Relaxed crystal structures

TlHf2Te6 (Amm2), relaxed in r2SCAN+rVV10:
{"group": "Amm2", "cell": {"a": 5.979, "b": 3.98, "c": 23.167}, "sites": [["Tl", "2a", 0, 0, 0], ["Hf", "2a", 0, 0, 0.1775], ["Hf", "2b", 0.5, 0, 0.8207], ["Te", "2a", 0, 0, 0.7696], ["Te", "2b", 0.5, 0, 0.2283], ["Te", "4c", 0.2482, 0, 0.6064], ["Te", "4c", 0.2556, 0, 0.3914]]}

Tl3TaTe4 (I-43m), relaxed in PBE0:
{"group": "I-43m", "cell": {"a": 8.411}, "sites": [["Tl", "6b", 0, 0.5, 0.5], ["Ta", "2a", 0, 0, 0], ["Te", "8c", 0.1787, 0.1787, 0.1787]]}

TlAlTe2 (P21/c), relaxed in r2SCAN+rVV10:
{"group": "P2_1/c", "cell": {"a": 6.962, "b": 11.157, "c": 6.871, "beta": 76.13}, "sites": [["Tl", "4e", 0.636, 0.3702, 0.1037], ["Al", "4e", 0.0831, 0.1299, 0.0823], ["Te", "4e", 0.1597, 0.1553, 0.4358], ["Te", "4e", 0.2794, 0.9372, 0.919]]}

KAlTe2 (P21/c), relaxed in r2SCAN+rVV10:
{"group": "P2_1/c", "cell": {"a": 7.029, "b": 11.215, "c": 6.986, "beta": 77.06}, "sites": [["K", "4e", 0.6261, 0.3682, 0.1094], ["Al", "4e", 0.0861, 0.1305, 0.0783], ["Te", "4e", 0.1717, 0.1599, 0.4231], ["Te", "4e", 0.2731, 0.9369, 0.9193]]}

TlAl3Te5 (Cm), relaxed in r2SCAN+rVV10:
{"group": "Cm", "cell": {"a": 15.454, "b": 4.176, "c": 9.853, "beta": 104.7}, "sites": [["Tl", "2a", 0.98, 0, 0.99], ["Te", "2a", 0.9026, 0.5, 0.6653], ["Te", "2a", 0.7234, 0, 0.2987], ["Te", "2a", 0.7648, 0, 0.9297], ["Te", "2a", 0.6019, 0.5, 0.6019], ["Te", "2a", 0.4479, 0, 0.2469], ["Al", "2a", 0.8305, 0.5, 0.4005], ["Al", "2a", 0.7653, 0.5, 0.7679], ["Al", "2a", 0.5983, 0, 0.4369]]}

TlAlTe2 (C2/m), relaxed in r2SCAN+rVV10:
{"group": "C2/m", "cell": {"a": 12.646, "b": 6.366, "c": 7.567, "beta": 119.19}, "sites": [["Tl", "4i", 0.3416, 0, 0.4017], ["Al", "4g", 0, 0.2504, 0], ["Te", "4i", 0.0624, 0, 0.3116], ["Te", "4i", 0.1803, 0.5, 0.0643]]}

Tl3PaTe4 (I-43m), relaxed in r2SCAN+rVV10:
{"group": "I-43m", "cell": {"a": 8.274}, "sites": [["Tl", "6b", 0, 0.5, 0.5], ["Pa", "2a", 0, 0, 0], ["Te", "8c", 0.2027, 0.2027, 0.2027]]}
